Relaxed structures: Pbcn AlTaO4(010) on P213 RuSi(110)

3 cells of AlTaO4(010) on 2 of RuSi(110), with [001] along [001]; the film is strained by −0.7% and −1.0% in the plane and +0.8% along its normal. The learned potential PET-MAD placed the film on the substrate, for up to three pairs of terminations. DFT then relaxed up to 6 Å on each side of the interface, with the rest of the substrate held and the rest of the film rigid, and the same atoms of each slab alone.

The interface (24 Al, 96 O, 56 Ru, 56 Si and 24 Ta atoms), relaxed in r2SCAN+rVV10:
256
Lattice="4.7012 0 0 0 13.2969 0 0 0 60.48" pbc="T T F"
Si 2.843 3.233 7.518
Si 2.843 9.882 7.518
Ru 0.525 2.634 8.041
Ru 0.525 9.282 8.041
Si 1.895 0.644 8.19
Si 1.895 7.293 8.19
Ru 4.219 0.105 8.788
Ru 4.219 6.753 8.788
Ru 1.905 4.997 8.913
Ru 1.905 11.646 8.913
Si 4.315 4.452 9.455
Si 4.315 11.101 9.455
Ru 2.921 2.418 9.728
Ru 2.921 9.067 9.728
Si 0.439 1.733 10.256
Si 0.439 8.382 10.256
Si 2.789 6.608 10.705
Si 2.789 13.257 10.705
Si 1.956 3.952 11.297
Ru 0.545 5.855 11.3
Si 1.956 10.601 11.297
Ru 0.545 12.504 11.3
Ru 4.146 3.335 12.112
Ru 4.146 9.983 12.112
Ru 1.799 1.663 12.187
Ru 1.799 8.311 12.187
Si 4.288 1.078 12.959
Ru 2.915 5.785 12.959
Si 4.288 7.727 12.959
Ru 2.915 12.434 12.959
Si 0.413 4.986 13.543
Si 0.413 11.635 13.543
Si 2.763 3.324 14.038
Si 2.763 9.973 14.038
Si 1.938 0.584 14.621
Ru 0.565 2.526 14.621
Si 1.938 7.232 14.621
Ru 0.565 9.174 14.621
Ru 4.136 0 15.42
Ru 4.136 6.649 15.42
Ru 1.786 4.986 15.485
Ru 1.786 11.635 15.485
Ru 2.915 2.461 16.283
Si 4.288 4.403 16.283
Ru 2.915 9.109 16.283
Si 4.288 11.051 16.283
Si 0.413 1.662 16.867
Si 0.413 8.311 16.867
Si 2.763 0 17.362
Si 2.763 6.649 17.362
Si 1.938 3.908 17.945
Ru 0.565 5.85 17.945
Si 1.938 10.556 17.945
Ru 0.565 12.498 17.945
Ru 4.136 3.324 18.744
Ru 4.136 9.973 18.744
Ru 1.786 1.662 18.809
Ru 1.786 8.311 18.809
Si 4.288 1.078 19.608
Ru 2.915 5.785 19.608
Si 4.288 7.727 19.608
Ru 2.915 12.434 19.608
Si 0.413 4.986 20.191
Si 0.413 11.635 20.191
Si 2.763 3.324 20.686
Si 2.763 9.973 20.686
Si 1.938 0.584 21.27
Ru 0.565 2.526 21.27
Si 1.938 7.232 21.27
Ru 0.565 9.174 21.27
Ru 4.136 0 22.068
Ru 1.786 4.986 22.133
Ru 4.136 6.649 22.068
Ru 1.786 11.635 22.133
Ru 2.915 2.461 22.932
Si 4.288 4.403 22.932
Ru 2.915 9.109 22.932
Si 4.288 11.051 22.932
Si 0.413 1.662 23.515
Si 0.413 8.311 23.515
Si 2.763 0 24.01
Si 2.763 6.649 24.01
Si 1.938 3.908 24.594
Ru 0.565 5.85 24.594
Si 1.938 10.556 24.594
Ru 0.565 12.498 24.594
Ru 4.15 3.317 25.382
Ru 1.796 8.309 25.432
Ru 4.157 9.981 25.351
Ru 1.798 1.653 25.452
Ru 2.897 5.78 26.238
Ru 2.911 12.399 26.208
Si 4.311 1.043 26.293
Si 4.314 7.705 26.27
Si 0.44 5.039 26.84
Si 0.461 11.68 26.909
Si 2.782 10.015 27.242
Si 2.752 3.328 27.273
Ru 0.607 9.255 27.841
Si 1.922 0.485 27.937
Ru 0.571 2.553 27.914
Si 1.98 7.249 28.115
Ru 4.259 6.679 28.581
Ru 4.243 0.017 28.652
Ru 1.831 4.929 28.766
Ru 1.959 11.566 28.896
Si 4.185 4.399 29.234
Ru 2.9 2.335 29.443
Ru 2.938 9.139 29.476
Si 4.394 11.123 29.693
Si 0.378 8.373 29.992
Si 0.816 1.29 30.148
O 4.369 2.036 31.369
O 1.322 4.664 31.498
O 4.214 11.119 31.521
Al 2.584 12.19 31.483
O 1.313 0.236 31.555
Al 2.566 3.397 31.635
O 1.083 8.805 31.552
O 4.002 6.556 31.694
Al 2.737 7.808 31.669
Ta 0.346 5.561 32.792
Ta 0.262 1.148 32.947
Ta 0.317 10.033 32.901
O 1.869 2.407 33.044
O 3.573 4.192 33
O 3.458 8.816 33.041
O 1.873 11.255 32.957
O 3.491 13.163 32.97
O 1.837 6.874 33.061
O 1.132 0.111 34.484
O 4.261 2.127 34.526
O 1.138 4.574 34.508
O 4.233 6.583 34.51
O 1.122 9.028 34.474
O 4.253 11.018 34.475
Ta 2.662 3.381 34.674
Ta 2.696 7.757 34.685
Ta 2.683 12.222 34.658
O 3.505 0.085 35.934
Al 0.35 1.134 35.892
O 1.896 2.159 35.945
Al 0.336 5.578 35.861
O 3.495 8.98 35.95
Al 0.341 9.989 35.872
O 1.881 11.047 35.931
O 3.504 4.535 35.951
O 1.873 6.612 35.966
O 1.154 0.101 37.249
O 1.154 4.533 37.249
O 1.154 8.965 37.249
Al 2.691 1.132 37.346
O 4.225 2.165 37.25
Al 2.691 5.564 37.346
O 4.225 6.598 37.25
Al 2.691 9.997 37.346
O 4.225 11.03 37.25
Ta 0.34 3.348 38.511
Ta 0.34 7.78 38.511
Ta 0.34 12.212 38.511
O 3.479 0.123 38.73
O 1.902 2.141 38.729
O 3.479 4.556 38.73
O 1.902 6.573 38.729
O 3.479 8.988 38.73
O 1.902 11.005 38.729
O 4.254 2.345 40.153
O 1.126 4.351 40.154
O 4.254 6.777 40.153
O 1.126 8.784 40.154
O 4.254 11.209 40.153
O 1.126 13.216 40.154
Ta 2.69 1.131 40.369
Ta 2.69 5.563 40.369
Ta 2.69 9.995 40.369
Al 0.341 3.348 41.537
Al 0.341 7.78 41.537
Al 0.341 12.212 41.537
O 1.888 2.307 41.639
O 3.493 4.388 41.639
O 1.888 6.739 41.639
O 3.493 8.82 41.639
O 1.888 11.172 41.639
O 3.493 13.252 41.639
O 4.239 2.307 42.922
O 1.143 4.388 42.922
O 4.239 6.739 42.922
O 1.143 8.82 42.922
O 4.239 11.171 42.922
O 1.143 13.253 42.922
Al 2.691 3.347 43.024
Al 2.691 7.779 43.024
Al 2.691 12.211 43.024
Ta 0.34 1.131 44.192
Ta 0.34 5.563 44.192
Ta 0.34 9.995 44.192
O 1.902 2.346 44.408
O 3.478 4.348 44.408
O 1.902 6.778 44.408
O 3.478 8.781 44.408
O 1.902 11.21 44.408
O 3.478 13.213 44.408
O 1.129 0.124 45.832
O 4.252 2.139 45.832
O 1.129 4.556 45.832
O 4.252 6.571 45.832
O 1.129 8.989 45.832
O 4.252 11.003 45.832
Ta 2.69 3.348 46.05
Ta 2.69 7.78 46.05
Ta 2.69 12.213 46.05
Al 0.34 1.131 47.216
Al 0.34 5.563 47.216
Al 0.34 9.995 47.216
O 3.505 0.099 47.314
O 1.875 2.166 47.311
O 3.505 4.531 47.314
O 1.875 6.598 47.311
O 3.505 8.963 47.314
O 1.875 11.03 47.311
O 1.162 0.095 48.593
O 4.218 2.17 48.592
O 1.162 4.528 48.593
O 4.218 6.602 48.592
O 1.162 8.96 48.593
O 4.218 11.035 48.592
Al 2.691 1.132 48.741
Al 2.691 5.564 48.741
Al 2.691 9.997 48.741
Ta 0.341 3.347 49.809
Ta 0.341 7.779 49.809
Ta 0.341 12.212 49.809
O 3.518 0.146 50.118
O 1.863 2.12 50.115
O 3.518 4.579 50.118
O 1.863 6.553 50.115
O 3.518 9.011 50.118
O 1.863 10.985 50.115
O 4.159 2.387 51.496
O 1.224 4.308 51.496
O 4.159 6.819 51.496
O 1.224 8.741 51.496
O 4.159 11.252 51.496
O 1.224 13.173 51.496
Ta 2.694 1.129 51.865
Ta 2.694 5.561 51.865
Ta 2.694 9.993 51.865
Al 0.342 3.346 52.687
Al 0.342 7.779 52.687
Al 0.342 12.211 52.687
O 3.74 0.086 53.062
O 1.647 2.175 53.06
O 3.74 4.519 53.062
O 1.647 6.608 53.06
O 3.74 8.951 53.062
O 1.647 11.04 53.06

The strained slab of Pbcn AlTaO4(010) alone (24 Al, 96 O and 24 Ta atoms), relaxed in r2SCAN+rVV10:
144
Lattice="4.7012 0 0 0 13.2969 0 0 0 35.84" pbc="T T F"
O 1.452 0.109 7.146
O 4.057 2.204 7.146
O 1.452 4.542 7.145
O 4.057 6.636 7.146
O 1.452 8.974 7.145
O 4.057 11.069 7.146
Al 2.755 3.373 7.52
Al 2.755 7.805 7.52
Al 2.755 12.237 7.521
Ta 0.404 1.156 8.335
Ta 0.404 5.589 8.335
Ta 0.404 10.021 8.335
O 1.873 2.414 8.716
O 3.636 4.332 8.716
O 1.873 6.847 8.716
O 3.636 8.764 8.716
O 1.873 11.279 8.716
O 3.636 13.197 8.716
O 1.228 0.171 10.086
O 4.279 2.144 10.087
O 1.228 4.603 10.086
O 4.279 6.576 10.087
O 1.228 9.035 10.087
O 4.279 11.008 10.087
Ta 2.754 3.373 10.394
Ta 2.754 7.805 10.394
Ta 2.754 12.238 10.394
Al 0.403 1.157 11.457
Al 0.403 5.589 11.457
Al 0.403 10.022 11.457
O 3.578 0.121 11.616
O 1.929 2.194 11.616
O 3.578 4.553 11.616
O 1.929 6.626 11.616
O 3.578 8.986 11.616
O 1.929 11.059 11.616
O 1.217 0.126 12.888
O 4.289 2.19 12.889
O 1.217 4.558 12.888
O 4.289 6.622 12.889
O 1.217 8.99 12.888
O 4.289 11.055 12.889
Al 2.754 1.157 12.985
Al 2.754 5.589 12.985
Al 2.754 10.021 12.985
Ta 0.404 3.372 14.15
Ta 0.404 7.805 14.15
Ta 0.404 12.237 14.15
O 3.542 0.148 14.369
O 1.965 2.166 14.368
O 3.542 4.58 14.369
O 1.965 6.598 14.368
O 3.542 9.013 14.369
O 1.965 11.03 14.368
O 4.317 2.37 15.792
O 1.189 4.376 15.793
O 4.317 6.802 15.792
O 1.189 8.808 15.793
O 4.317 11.234 15.792
O 1.189 13.241 15.793
Ta 2.754 1.155 16.008
Ta 2.754 5.588 16.008
Ta 2.754 10.02 16.008
Al 0.404 3.372 17.176
Al 0.404 7.805 17.176
Al 0.404 12.237 17.176
O 1.952 2.332 17.278
O 3.556 4.412 17.278
O 1.952 6.764 17.278
O 3.556 8.845 17.278
O 1.952 11.197 17.278
O 3.556 13.277 17.278
O 4.302 2.332 18.561
O 1.206 4.413 18.561
O 4.302 6.764 18.561
O 1.206 8.845 18.561
O 4.302 11.196 18.561
O 1.206 13.277 18.561
Al 2.754 3.371 18.663
Al 2.754 7.804 18.663
Al 2.754 12.236 18.663
Ta 0.403 1.155 19.831
Ta 0.403 5.588 19.831
Ta 0.403 10.02 19.831
O 1.965 2.371 20.047
O 3.541 4.373 20.047
O 1.965 6.803 20.047
O 3.541 8.805 20.047
O 1.965 11.235 20.047
O 3.541 13.238 20.047
O 1.192 0.149 21.471
O 4.315 2.163 21.471
O 1.192 4.581 21.471
O 4.315 6.596 21.471
O 1.192 9.013 21.471
O 4.315 11.028 21.471
Ta 2.754 3.373 21.689
Ta 2.754 7.805 21.689
Ta 2.754 12.237 21.689
Al 0.404 1.155 22.855
Al 0.404 5.588 22.855
Al 0.404 10.02 22.855
O 3.568 0.123 22.953
O 1.938 2.19 22.95
O 3.568 4.556 22.953
O 1.938 6.623 22.95
O 3.568 8.988 22.953
O 1.938 11.055 22.95
O 1.226 0.12 24.232
O 4.281 2.195 24.231
O 1.226 4.552 24.232
O 4.281 6.627 24.231
O 1.226 8.985 24.232
O 4.281 11.059 24.231
Al 2.754 1.157 24.38
Al 2.754 5.589 24.38
Al 2.754 10.021 24.38
Ta 0.404 3.372 25.448
Ta 0.404 7.804 25.448
Ta 0.404 12.236 25.448
O 3.581 0.171 25.757
O 1.926 2.145 25.754
O 3.581 4.604 25.757
O 1.926 6.578 25.754
O 3.581 9.036 25.757
O 1.926 11.01 25.754
O 4.222 2.412 27.135
O 1.287 4.333 27.135
O 4.222 6.844 27.135
O 1.287 8.765 27.135
O 4.222 11.276 27.135
O 1.287 13.198 27.135
Ta 2.757 1.154 27.504
Ta 2.757 5.586 27.504
Ta 2.757 10.018 27.504
Al 0.406 3.371 28.326
Al 0.406 7.803 28.326
Al 0.406 12.236 28.326
O 3.803 0.111 28.701
O 1.71 2.2 28.699
O 3.803 4.544 28.701
O 1.71 6.633 28.699
O 3.803 8.976 28.701
O 1.71 11.065 28.699
